Relaxed structures from a DFT study of the etch step (*Si)SiCl3 + H2O(g) → *SiH + SiCl3(OH)(g) (H2O breaking the last Si-Si back bond) on Si(111), with one H on each top Si atom

They can include metastable forms, forms that only their symmetry keeps from distorting, and reference structures, such as a clean host or a free molecule. Many lattices were held, and may come from another functional. Learned potentials proposed many of the starting structures, and made any amorphous part.

A slab (3 Cl, 19 H, 1 O and 55 Si atoms), relaxed in r2SCAN+rVV10 with the first 27 atoms held:
78
Lattice="11.531 0 0 -5.7655 9.9861 0 0 0 27.5" pbc="T T F"
H 1.922 1.11 6
H 5.765 1.11 6
H 9.609 1.11 6
H 0 4.438 6
H 3.844 4.438 6
H 7.687 4.438 6
H -1.922 7.767 6
H 1.922 7.767 6
H 5.766 7.767 6
Si 1.922 1.11 7.496
Si 5.765 1.11 7.496
Si 9.609 1.11 7.496
Si 0 4.438 7.496
Si 3.844 4.438 7.496
Si 7.687 4.438 7.496
Si -1.922 7.767 7.496
Si 1.922 7.767 7.496
Si 5.766 7.767 7.496
Si 0 0 8.28
Si 3.844 0 8.28
Si 7.687 0 8.28
Si -1.922 3.329 8.28
Si 1.922 3.329 8.28
Si 5.766 3.329 8.28
Si -3.844 6.657 8.28
Si 0 6.657 8.28
Si 3.844 6.657 8.28
Si -0.002 0.002 10.626
Si 3.841 0.005 10.624
Si -1.922 3.327 10.627
Si 1.922 3.329 10.634
Si 5.764 3.331 10.635
Si 0.004 6.653 10.624
Si 3.847 6.654 10.635
Si 7.683 6.654 10.626
Si 1.921 9.984 10.621
Si 0 2.219 11.419
Si 3.844 2.221 11.429
Si 7.687 2.214 11.406
Si -1.921 5.55 11.398
Si 1.926 5.546 11.429
Si 5.768 5.547 11.443
Si -3.843 8.874 11.397
Si -0.003 8.874 11.388
Si 3.841 8.877 11.407
Si -1.922 5.556 13.738
Si -3.836 8.869 13.736
Si -0.014 8.869 13.723
Si 0 2.218 13.772
Si 3.845 2.203 13.792
Si 7.688 2.212 13.751
Si 1.908 5.556 13.791
Si 5.786 5.557 13.814
Si 3.838 8.878 13.752
Si 1.914 1.086 14.524
Si 5.778 1.085 14.517
Si 9.607 1.106 14.521
Si -0.021 4.44 14.527
Si 3.844 4.439 14.533
Si 7.72 4.422 14.523
Si -1.922 7.765 14.52
Si 1.905 7.789 14.515
Si 5.769 7.797 14.523
H 1.906 1.018 16.014
H 5.794 1.024 16.007
H 9.599 1.102 16.016
H 7.815 4.365 16.004
H -0.079 4.465 16.017
H -1.899 7.78 16.011
H 1.854 7.839 16.004
H 5.772 7.891 16.007
Si 3.838 4.449 16.874
O 7.552 6.489 17.543
Cl 3.826 6.351 17.646
Cl 2.22 3.479 17.664
Cl 5.507 3.533 17.661
H 7.092 5.658 17.71
H 6.964 7.154 17.915

A slab (3 Cl, 19 H, 1 O and 55 Si atoms), relaxed in r2SCAN+rVV10 with the first 27 atoms held:
78
Lattice="11.531 0 0 -5.7655 9.9861 0 0 0 27.5" pbc="T T F"
H 1.922 1.11 6
H 5.765 1.11 6
H 9.609 1.11 6
H 0 4.438 6
H 3.844 4.438 6
H 7.687 4.438 6
H -1.922 7.767 6
H 1.922 7.767 6
H 5.766 7.767 6
Si 1.922 1.11 7.496
Si 5.765 1.11 7.496
Si 9.609 1.11 7.496
Si 0 4.438 7.496
Si 3.844 4.438 7.496
Si 7.687 4.438 7.496
Si -1.922 7.767 7.496
Si 1.922 7.767 7.496
Si 5.766 7.767 7.496
Si 0 0 8.28
Si 3.844 0 8.28
Si 7.687 0 8.28
Si -1.922 3.329 8.28
Si 1.922 3.329 8.28
Si 5.766 3.329 8.28
Si -3.844 6.657 8.28
Si 0 6.657 8.28
Si 3.844 6.657 8.28
Si 0 0.001 10.627
Si 7.686 0 10.627
Si -1.922 3.328 10.628
Si 1.922 3.329 10.627
Si 5.766 3.33 10.63
Si -0.001 6.658 10.627
Si 3.845 6.656 10.63
Si 7.687 6.656 10.63
Si -1.922 9.985 10.626
Si 0.001 2.219 11.413
Si 3.845 2.217 11.409
Si 7.688 2.218 11.413
Si -1.921 5.546 11.414
Si 1.921 5.549 11.41
Si 5.767 5.548 11.425
Si -3.844 8.876 11.412
Si 0 8.877 11.413
Si 3.844 8.876 11.41
Si 0.002 2.219 13.764
Si 3.845 2.213 13.756
Si 7.688 2.217 13.762
Si -1.92 5.543 13.763
Si 1.92 5.547 13.757
Si 5.769 5.537 13.782
Si -3.838 8.878 13.764
Si -0.001 8.878 13.762
Si 3.836 8.879 13.76
Si 1.924 1.11 14.526
Si 5.767 1.109 14.527
Si 9.611 1.11 14.524
Si 0.003 4.437 14.527
Si 3.835 4.43 14.513
Si 7.698 4.43 14.537
Si -1.919 7.762 14.525
Si 1.919 7.765 14.522
Si 5.763 7.77 14.508
H 1.929 1.111 16.021
H 5.766 1.109 16.021
H 9.61 1.108 16.019
H 0.01 4.438 16.022
H 3.806 4.408 16.001
H 7.718 4.419 16.029
H -1.921 7.764 16.021
H 1.92 7.774 16.016
H 5.76 7.816 16.011
H 5.715 6.423 17.316
O 5.797 5.558 17.736
Cl 2.904 5.985 18.464
Cl 4.514 3.081 18.66
Si 4.696 5.09 18.818
Cl 5.271 5.542 20.707

A slab (3 Cl, 19 H, 1 O and 55 Si atoms), relaxed in r2SCAN+rVV10 with the first 27 atoms held:
78
Lattice="11.531 0 0 -5.7655 9.9861 0 0 0 27.5" pbc="T T F"
H 1.922 1.11 6
H 5.765 1.11 6
H 9.609 1.11 6
H 0 4.438 6
H 3.844 4.438 6
H 7.687 4.438 6
H -1.922 7.767 6
H 1.922 7.767 6
H 5.766 7.767 6
Si 1.922 1.11 7.496
Si 5.765 1.11 7.496
Si 9.609 1.11 7.496
Si 0 4.438 7.496
Si 3.844 4.438 7.496
Si 7.687 4.438 7.496
Si -1.922 7.767 7.496
Si 1.922 7.767 7.496
Si 5.766 7.767 7.496
Si 0 0 8.28
Si 3.844 0 8.28
Si 7.687 0 8.28
Si -1.922 3.329 8.28
Si 1.922 3.329 8.28
Si 5.766 3.329 8.28
Si -3.844 6.657 8.28
Si 0 6.657 8.28
Si 3.844 6.657 8.28
Si -0.001 0.001 10.626
Si 3.843 0.004 10.624
Si -1.921 3.327 10.627
Si 1.923 3.328 10.634
Si 5.765 3.331 10.635
Si 0.005 6.651 10.624
Si 3.847 6.654 10.635
Si 7.683 6.655 10.626
Si 1.921 9.985 10.621
Si 0.001 2.218 11.418
Si 3.845 2.22 11.43
Si 7.687 2.215 11.407
Si -1.922 5.549 11.396
Si 1.927 5.544 11.429
Si 5.767 5.548 11.441
Si -3.841 8.875 11.397
Si -0.002 8.872 11.388
Si 3.842 8.877 11.406
Si -1.922 5.555 13.735
Si -3.833 8.872 13.737
Si -0.012 8.867 13.724
Si 0.002 2.216 13.771
Si 3.846 2.203 13.793
Si 7.689 2.212 13.753
Si 1.91 5.555 13.792
Si 5.786 5.559 13.812
Si 3.84 8.877 13.751
Si 1.916 1.088 14.528
Si 5.779 1.083 14.516
Si 9.608 1.106 14.52
Si -0.022 4.439 14.524
Si 3.847 4.438 14.535
Si 7.718 4.424 14.523
Si -1.92 7.764 14.519
Si 1.909 7.787 14.516
Si 5.773 7.799 14.521
H 1.908 1.025 16.017
H 5.796 1.015 16.005
H 9.6 1.101 16.015
H 7.798 4.386 16.007
H -0.086 4.465 16.013
H -1.901 7.775 16.01
H 1.862 7.831 16.006
H 5.778 7.905 16.003
Si 3.852 4.434 16.877
O 7.455 6.615 17.574
Cl 2.206 3.521 17.674
Cl 5.494 3.48 17.655
Cl 3.895 6.342 17.656
H 6.501 6.599 17.715
H 7.763 5.804 17.991

A slab (3 Cl, 19 H, 1 O and 55 Si atoms), relaxed in r2SCAN+rVV10 with the first 27 atoms held:
78
Lattice="11.531 0 0 -5.7655 9.9861 0 0 0 27.5" pbc="T T F"
H 1.922 1.11 6
H 5.765 1.11 6
H 9.609 1.11 6
H 0 4.438 6
H 3.844 4.438 6
H 7.687 4.438 6
H -1.922 7.767 6
H 1.922 7.767 6
H 5.766 7.767 6
Si 1.922 1.11 7.496
Si 5.765 1.11 7.496
Si 9.609 1.11 7.496
Si 0 4.438 7.496
Si 3.844 4.438 7.496
Si 7.687 4.438 7.496
Si -1.922 7.767 7.496
Si 1.922 7.767 7.496
Si 5.766 7.767 7.496
Si 0 0 8.28
Si 3.844 0 8.28
Si 7.687 0 8.28
Si -1.922 3.329 8.28
Si 1.922 3.329 8.28
Si 5.766 3.329 8.28
Si -3.844 6.657 8.28
Si 0 6.657 8.28
Si 3.844 6.657 8.28
Si 3.844 0.006 10.622
Si 7.69 0.003 10.627
Si 11.527 0.003 10.626
Si 1.923 3.328 10.634
Si 5.766 3.331 10.633
Si 9.609 3.325 10.627
Si 0.005 6.651 10.622
Si 3.843 6.658 10.634
Si 7.682 6.656 10.623
Si 0.001 2.22 11.421
Si 3.846 2.222 11.428
Si 7.688 2.22 11.421
Si -1.924 5.548 11.392
Si 1.926 5.545 11.428
Si 5.763 5.547 11.431
Si -3.843 8.878 11.389
Si 0 8.872 11.386
Si 3.844 8.877 11.421
Si -1.924 5.55 13.73
Si -3.841 8.876 13.726
Si 0 8.872 13.723
Si 0 2.218 13.774
Si 3.848 2.207 13.79
Si 7.693 2.222 13.772
Si 1.91 5.553 13.788
Si 5.777 5.559 13.793
Si 3.842 8.877 13.775
Si 1.917 1.091 14.525
Si 5.78 1.086 14.517
Si 9.611 1.109 14.538
Si -0.022 4.441 14.526
Si 3.845 4.439 14.535
Si 7.706 4.443 14.532
Si -1.921 7.769 14.492
Si 1.908 7.78 14.528
Si 5.78 7.788 14.529
H 1.91 1.013 16.015
H 5.797 1.004 16.005
H 9.611 1.112 16.033
H -0.089 4.474 16.015
H 7.768 4.468 16.022
H -1.918 7.771 15.99
H 1.848 7.818 16.016
H 5.841 7.835 16.016
Si 3.831 4.429 16.877
H -1.892 9.68 17.228
Cl 5.454 3.426 17.637
Cl 2.18 3.487 17.633
Cl 3.875 6.316 17.658
H 4.142 1.023 17.924
O 3.972 0.091 18.099

A slab (3 Cl, 19 H, 1 O and 55 Si atoms), relaxed in r2SCAN+rVV10 with the first 27 atoms held:
78
Lattice="11.531 0 0 -5.7655 9.9861 0 0 0 27.5" pbc="T T F"
H 1.922 1.11 6
H 5.765 1.11 6
H 9.609 1.11 6
H 0 4.438 6
H 3.844 4.438 6
H 7.687 4.438 6
H -1.922 7.767 6
H 1.922 7.767 6
H 5.766 7.767 6
Si 1.922 1.11 7.496
Si 5.765 1.11 7.496
Si 9.609 1.11 7.496
Si 0 4.438 7.496
Si 3.844 4.438 7.496
Si 7.687 4.438 7.496
Si -1.922 7.767 7.496
Si 1.922 7.767 7.496
Si 5.766 7.767 7.496
Si 0 0 8.28
Si 3.844 0 8.28
Si 7.687 0 8.28
Si -1.922 3.329 8.28
Si 1.922 3.329 8.28
Si 5.766 3.329 8.28
Si -3.844 6.657 8.28
Si 0 6.657 8.28
Si 3.844 6.657 8.28
Si -0.001 0.001 10.626
Si 3.842 0.005 10.625
Si -1.921 3.327 10.627
Si 1.923 3.329 10.634
Si 5.765 3.332 10.635
Si 0.005 6.652 10.624
Si 3.849 6.654 10.635
Si 7.685 6.655 10.626
Si 1.921 9.984 10.62
Si 0.001 2.219 11.417
Si 3.845 2.222 11.43
Si 7.688 2.214 11.404
Si -1.92 5.55 11.399
Si 1.928 5.545 11.429
Si 5.769 5.547 11.443
Si -3.842 8.875 11.398
Si -0.002 8.873 11.388
Si 3.841 8.877 11.406
Si 7.688 2.212 13.748
Si -1.92 5.556 13.74
Si -3.836 8.871 13.738
Si -0.014 8.87 13.724
Si 0 2.218 13.77
Si 3.845 2.206 13.794
Si 1.909 5.557 13.792
Si 5.788 5.559 13.814
Si 3.839 8.878 13.751
Si 1.914 1.088 14.524
Si 5.779 1.086 14.516
Si 9.607 1.106 14.518
Si -0.019 4.439 14.527
Si 3.846 4.442 14.535
Si 7.721 4.421 14.521
Si -1.922 7.766 14.521
Si 1.907 7.789 14.516
Si 5.769 7.798 14.525
H 1.903 1.022 16.014
H 5.797 1.024 16.006
H 9.598 1.103 16.013
H 7.82 4.357 16.002
H -0.074 4.462 16.017
H -1.896 7.782 16.012
H 1.86 7.835 16.006
H 5.768 7.891 16.009
Si 3.848 4.448 16.877
O 7.543 6.46 17.512
Cl 2.233 3.473 17.667
Cl 5.52 3.526 17.654
H 7.059 5.64 17.672
Cl 3.84 6.343 17.668
H 7.017 7.131 17.959

A slab (3 Cl, 19 H, 1 O and 55 Si atoms), relaxed in r2SCAN+rVV10 with the first 27 atoms held:
78
Lattice="11.531 0 0 -5.7655 9.9861 0 0 0 27.5" pbc="T T F"
H 1.922 1.11 6
H 5.765 1.11 6
H 9.609 1.11 6
H 0 4.438 6
H 3.844 4.438 6
H 7.687 4.438 6
H -1.922 7.767 6
H 1.922 7.767 6
H 5.766 7.767 6
Si 1.922 1.11 7.496
Si 5.765 1.11 7.496
Si 9.609 1.11 7.496
Si 0 4.438 7.496
Si 3.844 4.438 7.496
Si 7.687 4.438 7.496
Si -1.922 7.767 7.496
Si 1.922 7.767 7.496
Si 5.766 7.767 7.496
Si 0 0 8.28
Si 3.844 0 8.28
Si 7.687 0 8.28
Si -1.922 3.329 8.28
Si 1.922 3.329 8.28
Si 5.766 3.329 8.28
Si -3.844 6.657 8.28
Si 0 6.657 8.28
Si 3.844 6.657 8.28
Si 0.002 0 10.619
Si 3.846 0.005 10.624
Si 7.688 0.002 10.627
Si -1.922 3.327 10.627
Si 1.924 3.333 10.635
Si 5.765 3.329 10.635
Si 0.006 6.656 10.626
Si 3.842 6.655 10.635
Si 7.685 6.653 10.624
Si 0.002 2.215 11.406
Si 3.844 2.222 11.43
Si 7.688 2.219 11.42
Si 1.923 5.548 11.444
Si 5.764 5.546 11.43
Si -1.919 5.55 11.397
Si -3.84 8.874 11.387
Si -0.001 8.875 11.4
Si 3.849 8.878 11.404
Si -1.92 5.556 13.737
Si -3.83 8.867 13.723
Si -0.006 8.875 13.741
Si 3.85 8.879 13.748
Si 0.003 2.214 13.75
Si 3.843 2.205 13.793
Si 7.689 2.218 13.773
Si 1.903 5.563 13.815
Si 5.778 5.555 13.794
Si 1.912 1.083 14.515
Si 5.775 1.092 14.529
Si 9.616 1.106 14.518
Si -0.026 4.424 14.523
Si 3.841 4.44 14.537
Si 7.712 4.441 14.525
Si -1.92 7.767 14.519
Si 1.921 7.803 14.524
Si 5.781 7.788 14.516
H 1.895 1.016 16.005
H 5.782 1.032 16.019
H 9.625 1.098 16.014
H -0.109 4.374 16.007
H 7.773 4.466 16.015
H -1.952 7.783 16.009
H 5.826 7.834 16.007
H 1.929 7.916 16.006
Si 3.832 4.434 16.879
O 0.227 6.643 17.486
Cl 2.193 3.474 17.659
Cl 5.481 3.522 17.677
Cl 3.785 6.338 17.666
H 1.155 6.499 17.706
H -0.224 5.88 17.863

A free molecule (3 Cl, 1 H, 1 O and 1 Si atoms), relaxed in r2SCAN+rVV10:
6
pbc="F F F"
Si -0.123 -0.125 0.247
Cl -0.016 -2.051 -0.385
Cl 0.368 -0.012 2.199
Cl -2.03 0.516 -0.02
O 0.931 0.812 -0.541
H 0.869 0.86 -1.499
